Relaxed surfaces of AlAsO3 (Pnma)

Miller indices refer to the conventional cell with roughly a = 5.5 Å, b = 7.0 Å, c = 4.8 Å. A slab's termination, or an adsorbate's site, needn't be the most stable one. Unless it was free, the lattice is the bulk crystal's, which may come from another functional.

A (101) slab (12 Al, 12 As and 36 O atoms), relaxed in r2SCAN+rVV10:
60
Lattice="7.2498 0 0 0 7.374 0 0 0 24.894" pbc="T T F"
O 4.732 2.745 6.648
O 3.963 6.928 6.844
Al 4.668 1.048 7.103
As 0.881 0.939 7.335
O 6.392 0.581 7.506
O 1.436 6.745 7.772
Al 3.105 6.304 8.185
As 4.885 3.206 8.356
As 1.279 3.704 8.586
O 3.792 4.636 8.645
O 3.739 1.709 8.68
O 0.814 1.889 9.006
O 7.038 4.467 8.986
As 6.009 6.73 9.225
O 3.388 6.708 9.918
O 0.308 6.755 10.113
O 5.646 0.857 10.18
O 1.856 4.312 10.219
Al 3.752 1.086 10.488
Al 3.668 4.855 10.587
Al 0.208 1.185 10.71
Al 0.084 4.78 10.779
O 4.229 3.087 11.03
O 5.532 5.504 10.99
O 6.947 3.002 11.247
O 1.974 1.451 11.34
O 4.145 0.343 12.306
As 5.508 2.682 12.342
As 1.904 6.382 12.307
O 3.294 5.152 12.435
O 6.919 0.376 12.459
As 1.883 2.846 12.552
O 0.52 5.185 12.588
As 5.529 6.52 12.587
O 3.322 2.525 13.647
O 5.599 4.076 13.554
O 1.907 0.023 13.904
O 0.604 2.441 13.864
Al 3.709 0.748 14.115
Al 3.832 4.343 14.184
Al 0.044 0.673 14.307
Al 0.128 4.441 14.406
O 5.481 1.215 14.675
O 2.021 4.671 14.714
O 3.933 6.146 14.781
O 7.013 6.194 14.976
As 2.384 6.172 15.669
O 3.413 1.061 15.908
O 4.439 3.639 15.888
O 0.167 0.892 16.249
O 0.115 3.819 16.214
As 4.904 1.824 16.308
As 1.26 2.322 16.538
Al 6.73 6.598 16.709
O 5.061 6.156 17.122
O 2.767 4.947 17.388
As 4.506 4.589 17.559
Al 1.043 4.48 17.791
O 0.338 5.974 18.05
O 1.107 2.783 18.247

A (101) slab (12 Al, 12 As and 36 O atoms), relaxed in r2SCAN+rVV10 with the first 28 atoms held:
60
Lattice="7.2498 0 0 0 7.374 0 0 0 25.0311" pbc="T T F"
O 4.058 0.372 10.549
O 6.816 0.372 10.549
As 5.437 2.702 10.633
As 1.812 6.406 10.618
As 1.812 2.826 10.74
O 0.433 5.155 10.824
O 3.192 5.155 10.824
As 5.437 6.496 10.755
O 5.437 4.08 11.872
O 0.433 2.465 11.955
O 3.192 2.465 11.955
O 1.812 0.088 12.14
Al 0 0.69 12.516
Al 3.625 0.69 12.516
Al 0 4.377 12.516
Al 3.625 4.377 12.516
O 5.437 1.291 12.891
O 4.058 6.288 13.076
O 6.816 6.288 13.076
O 1.812 4.674 13.159
O 4.058 3.598 14.207
O 6.816 3.598 14.207
As 1.812 2.257 14.276
As 5.437 5.927 14.291
As 5.437 2.348 14.413
As 1.812 6.052 14.398
O 0.433 1.007 14.482
O 3.192 1.007 14.482
As 1.46 2.691 6.773
O 0.143 1.71 7.135
As 1.901 6.726 7.074
O 2.64 1.045 7.352
O 1.253 4.051 7.903
O 3.134 6.027 8.084
O 0.474 6.592 8.255
O 5.245 0.854 8.396
Al 6.921 0.926 8.684
Al 3.65 1.245 8.891
Al 7.227 4.792 8.982
Al 3.821 4.822 9.096
O 3.968 3.098 9.222
O 5.503 5.462 9.179
O 6.693 3.114 9.463
O 1.852 1.455 9.669
O 5.477 7.298 15.362
O 3.069 5.639 15.568
O 0.343 5.655 15.809
O 1.878 3.291 15.852
Al 0.196 3.931 15.935
Al 3.602 3.961 16.049
Al 0.026 0.135 16.14
Al 3.296 0.454 16.347
O 1.62 0.525 16.635
O 4.099 2.161 16.776
O 6.758 2.726 16.947
O 4.878 4.703 17.128
O 6.265 0.334 17.679
O 3.768 7.044 17.896
As 5.526 2.027 17.957
As 5.084 6.062 18.259

A (111) slab (16 Al, 16 As and 48 O atoms), relaxed in r2SCAN+rVV10 with the first 28 atoms held:
80
Lattice="7.374 0 0 3.2254 8.1204 0 0 0 26.8743" pbc="T T F"
O 7.002 0.39 11.067
O 4.311 3.361 11.3
O 3.137 5.788 11.476
As 4.672 1.583 11.763
As 0.878 1.528 11.872
O 8.134 7.103 11.931
O 7.002 2.852 12.309
O 5.926 5.329 12.386
Al 6.223 7.237 12.627
Al 9.91 7.237 12.627
O 3.295 1.025 12.869
O 2.219 3.502 12.945
O 4.311 7.371 13.323
As 8.343 4.826 13.383
As 4.548 4.771 13.492
O 6.083 0.566 13.779
O 4.909 2.993 13.955
O 9.593 5.964 14.188
Al 2.997 2.353 14.26
Al 6.684 2.353 14.26
O 7.002 6.862 14.333
O 1.086 1.713 14.566
O 7.286 4.14 14.742
As 4.672 8.055 15.029
As 8.252 8 15.138
O 4.909 5.455 15.197
O 3.776 1.204 15.575
O 2.7 3.681 15.651
As 7.41 0.27 6.809
O 3.01 6.702 6.965
O 4.907 4.481 7.134
O 3.113 2.195 7.6
O 6.044 0.931 7.651
O 7.814 5.177 7.699
Al 6.135 5.55 7.862
O 6.027 7.263 7.884
Al 9.399 5.738 8.043
As 4.293 3.33 8.312
Al 2.933 0.701 8.549
O 1.02 0.876 8.602
As 8.18 2.718 8.821
O 2.893 4.485 9.047
O 9.175 6.982 9.347
Al 6.089 0.74 9.438
O 5.564 5.134 9.716
O 6.633 2.552 9.752
O 4.281 0.901 9.882
As 4.339 6.526 10.097
As 7.718 6.465 10.259
O 1.783 2.434 10.424
O 8.107 4.707 10.659
Al 2.58 4.103 10.942
Al 6.261 3.996 10.994
O 5.422 7.54 11.03
Al 2.98 5.612 15.908
Al 6.674 5.556 15.941
O 6.362 1.826 16.142
O 3.265 7.509 16.13
As 5.079 3.1 16.431
O 8.527 5.699 16.724
As 1.397 3.095 16.915
O 1.767 1.374 17.086
O 6.049 7.01 17.204
O 6.25 4.264 17.297
Al 6.878 0.669 17.483
Al 3.431 0.729 17.63
O 3.843 5.337 17.673
O 4.335 2.373 17.894
O 8.394 8.075 17.989
As 8.727 6.232 18.507
O 2.045 3.617 18.586
As 5.011 6.448 18.581
O 7.2 2.111 18.845
Al 3.746 3.809 18.795
O 3.691 7.872 18.767
Al 6.615 3.868 19.026
O 7.364 5.474 19.282
O 2.738 0.82 19.364
O 5.082 4.009 19.841
As 1.113 1.091 19.877

A (010) slab (8 Al, 8 As and 24 O atoms), relaxed in r2SCAN+rVV10:
40
Lattice="4.8769 0 0 0 5.531 0 0 0 28.4196" pbc="T T F"
As 3.271 3.19 6.625
O 2.961 4.87 6.65
O 4.653 3.186 7.632
O 2.081 1.65 8.02
Al 2.932 0.132 8.255
Al 0.587 2.16 8.772
O 4.484 0.706 8.982
O 2.407 4.213 9.085
As 2.714 3.011 10.332
O 0.857 2.767 10.499
As 0.053 5.322 10.639
O 1.673 0.332 10.798
O 4.102 0.969 11.874
O 3.14 3.799 11.896
Al 0.106 2.574 12.377
Al 2.475 5.521 12.397
O 0.696 4.317 12.793
O 1.713 1.646 12.911
O 4.199 2.452 14.204
O 3.117 5.217 14.216
As 0.066 5.431 14.161
As 2.372 2.665 14.259
O 0.725 4.411 15.509
O 1.742 1.551 15.627
Al 4.84 2.756 16.023
Al 2.333 5.34 16.042
O 4.176 1.034 16.524
O 3.213 3.735 16.546
O 0.765 3.098 17.622
As 2.385 2.557 17.781
O 1.582 0.001 17.921
As 4.601 0.245 18.087
O 0.032 1.448 19.335
O 2.832 3.471 19.438
Al 1.852 4.925 19.648
Al 4.383 2.898 20.165
O 0.358 4.415 20.4
O 2.662 0.421 20.788
As 4.045 0.425 21.794
O 4.354 2.105 21.77

A (201) slab (20 Al, 20 As and 60 O atoms), relaxed in r2SCAN+rVV10 with the first 34 atoms held:
100
Lattice="7.2498 0 0 0 11.2129 0 0 0 25.9482" pbc="T T F"
O 4.058 2.694 11.218
O 6.816 2.694 11.218
O 5.437 6.63 11.26
As 1.812 1.449 11.721
O 4.058 9.11 11.678
O 6.816 9.11 11.678
As 5.437 1.579 11.821
Al 0 7.121 11.771
Al 3.625 7.121 11.771
O 0.433 5.131 11.865
O 3.192 5.131 11.865
O 0.433 0.334 12.324
O 3.192 0.334 12.324
O 1.812 7.611 12.283
O 1.812 2.944 12.815
As 5.437 9.165 12.944
Al 0 3.635 12.974
Al 3.625 3.635 12.974
As 1.812 9.318 13.004
O 5.437 4.326 13.133
O 4.058 6.936 13.624
O 6.816 6.936 13.624
O 5.437 10.872 13.665
O 4.058 2.14 14.083
O 6.816 2.14 14.083
As 1.812 5.691 14.127
Al 0 0.15 14.177
Al 3.625 0.15 14.177
As 5.437 5.822 14.227
O 0.433 9.373 14.27
O 3.192 9.373 14.27
O 1.812 0.641 14.688
O 0.433 4.577 14.73
O 3.192 4.577 14.73
As 4.697 5.532 5.894
O 6.337 5.147 6.237
O 3.991 4.115 6.555
As 1.393 1.523 7.005
O 1.674 11.019 7.088
O 4.263 6.674 7.503
Al 7.182 5.74 7.622
O 6.806 7.476 7.567
O 1.622 5.585 7.691
O 2.872 1.987 7.807
O 3.697 9.147 7.782
Al 3.946 3.289 8.082
Al 2.569 10.332 8.373
O 0.38 1.556 8.526
As 5.491 0.622 8.56
Al 2.96 6.085 8.575
As 4.737 8.078 8.637
As 0.637 8.345 8.632
O 5.342 2.421 8.803
O 6.824 9.717 9.041
O 6.609 4.74 9.073
O 3.946 4.711 9.211
O 3.857 0.029 9.337
Al 7.152 2.998 9.429
O 3.324 7.285 9.863
O 1.574 3.437 9.996
O 0.408 7.304 10.026
O 1.824 10.251 10.145
O 5.986 0.423 10.354
As 5.296 4.877 10.503
As 1.751 5.02 10.594
Al 0.084 10.436 10.589
Al 3.398 10.53 10.87
Al 7.023 7.953 15.078
As 5.376 2.25 15.354
As 1.671 2.393 15.445
Al 3.709 8.048 15.359
O 2.361 6.848 15.594
O 5.449 8.233 15.803
O 4.033 11.179 15.923
O 5.199 3.834 15.952
O 6.948 11.199 16.085
Al 3.527 4.273 16.519
O 0.232 7.241 16.611
O 0.321 2.559 16.737
O 2.984 2.53 16.876
O 3.2 8.767 16.907
O 1.717 4.85 17.146
As 4.262 10.138 17.316
As 1.112 10.405 17.311
Al 6.585 1.186 17.373
O 4.005 5.714 17.422
As 1.867 6.649 17.388
Al 6.194 8.151 17.575
Al 0.321 3.981 17.866
O 6.497 5.284 18.141
O 0.072 9.336 18.166
Al 3.557 1.53 18.326
O 5.247 1.686 18.258
O 0.638 0.596 18.445
O 3.181 11.007 18.381
As 5.018 5.748 18.943
O 5.299 7.464 18.86
O 0.366 3.156 19.393
O 2.712 2.124 19.711
As 1.072 1.739 20.054
